Relaxed point defects in ScWB4 (Pbam)

Each is one defect in a periodic cell, named by the atoms that it adds and removes. Nearby atoms may have rearranged, and its site needn't be the most stable one. Unless it was free, the lattice is the bulk crystal's, which may come from another functional.

One interstitial H atom (B32HSc8W8), relaxed in r2SCAN with the lattice free:
49
Lattice="-5.9135 -0.0071 3.5312 -11.8272 -0.0143 -0.0003 -17.7546 -11.4333 -0.0004" pbc="T T T"
H -14.486 -2.365 0.012
B -24.425 -11.084 1.745
B -21.397 -10.876 1.749
B -19.485 -3.602 1.731
B -8.759 -2.259 1.677
B -10.61 -2.157 1.746
B -8.171 -0.579 1.745
B -5.135 -0.373 1.742
B -30.339 -11.091 1.773
B -27.31 -10.884 1.77
B -24.876 -9.31 1.761
B -18.962 -9.303 1.759
B -26.728 -9.209 1.766
B -20.814 -9.202 1.753
B -23.773 -7.982 1.758
B -17.859 -7.974 1.761
B -21.919 -7.875 1.754
B -16.006 -7.868 1.765
B -24.355 -6.306 1.759
B -18.442 -6.299 1.76
B -21.476 -6.102 1.753
B -15.562 -6.095 1.767
B -19.938 -5.374 1.754
B -14.024 -5.367 1.765
B -17.064 -5.174 1.765
B -11.15 -5.166 1.754
B -13.57 -3.596 1.79
B -17.631 -3.495 1.763
B -11.718 -3.488 1.757
B -14.672 -2.267 1.841
B -16.524 -2.163 1.775
B -14.085 -0.585 1.775
B -11.049 -0.38 1.777
W -31.745 -10.469 3.525
W -25.819 -10.487 3.525
Sc -28.803 -9.713 3.525
Sc -22.891 -9.738 3.525
Sc -25.85 -7.431 3.525
Sc -19.934 -7.418 3.525
W -22.875 -6.726 3.525
W -16.971 -6.705 3.526
W -24.44 -4.772 3.526
W -18.546 -4.747 3.525
Sc -21.495 -4.112 3.524
Sc -15.561 -4.05 3.525
Sc -18.439 -1.689 3.525
Sc -12.603 -1.711 3.525
W -15.576 -0.975 3.525
W -9.624 -1.025 3.526
